Relaxed crystal structures

Sr8Bi5As (I-4), relaxed in r2SCAN+rVV10:
{"group": "I-4", "cell": {"a": 9.964, "c": 10.049}, "sites": [["Sr", "8g", 0.0696, 0.1912, 0.3018], ["Sr", "8g", 0.073, 0.3275, 0.9555], ["Bi", "2a", 0, 0, 0], ["Bi", "8g", 0.1223, 0.2512, 0.6289], ["As", "2c", 0, 0.5, 0.25]]}

Sr8Bi5As (I-4), relaxed in PBEsol:
{"group": "I-4", "cell": {"a": 9.895, "c": 9.982}, "sites": [["Sr", "8g", 0.0699, 0.1915, 0.3022], ["Sr", "8g", 0.0729, 0.3276, 0.9562], ["Bi", "2a", 0, 0, 0], ["Bi", "8g", 0.122, 0.2512, 0.6296], ["As", "2c", 0, 0.5, 0.25]]}

Sr2Au2Bi (Cmmm), relaxed in r2SCAN+rVV10:
{"group": "Cmmm", "cell": {"a": 4.697, "b": 15.349, "c": 3.868}, "sites": [["Sr", "4i", 0, 0.127, 0], ["Au", "4j", 0, 0.2985, 0.5], ["Bi", "2c", 0.5, 0, 0.5]]}

Sr2Au2Bi (P4/mbm), relaxed in r2SCAN+rVV10:
{"group": "P4/mbm", "cell": {"a": 8.378, "c": 3.985}, "sites": [["Sr", "4h", 0.1785, 0.6785, 0.5], ["Au", "4g", 0.3826, 0.8826, 0], ["Bi", "2a", 0, 0, 0]]}

Sr8AuBi5 (I-4), relaxed in r2SCAN+rVV10:
{"group": "I-4", "cell": {"a": 10.045, "c": 10.064}, "sites": [["Sr", "8g", 0.0707, 0.3257, 0.9515], ["Sr", "8g", 0.0759, 0.1817, 0.3135], ["Au", "2a", 0, 0, 0], ["Bi", "2c", 0, 0.5, 0.25], ["Bi", "8g", 0.1305, 0.2505, 0.6323]]}

Sr5Ga2Bi (I4/mcm), relaxed in r2SCAN+rVV10:
{"group": "I4/mcm", "cell": {"a": 8.522, "c": 15.527}, "sites": [["Sr", "4c", 0, 0, 0], ["Sr", "16l", 0.1746, 0.6746, 0.1392], ["Ga", "8h", 0.3921, 0.8921, 0], ["Bi", "4a", 0, 0, 0.25]]}

Sr5Ge2Bi (I4/mcm), relaxed in r2SCAN+rVV10:
{"group": "I4/mcm", "cell": {"a": 8.324, "c": 15.608}, "sites": [["Sr", "4c", 0, 0, 0], ["Sr", "16l", 0.1688, 0.6688, 0.1391], ["Ge", "8h", 0.3839, 0.8839, 0], ["Bi", "4a", 0, 0, 0.25]]}
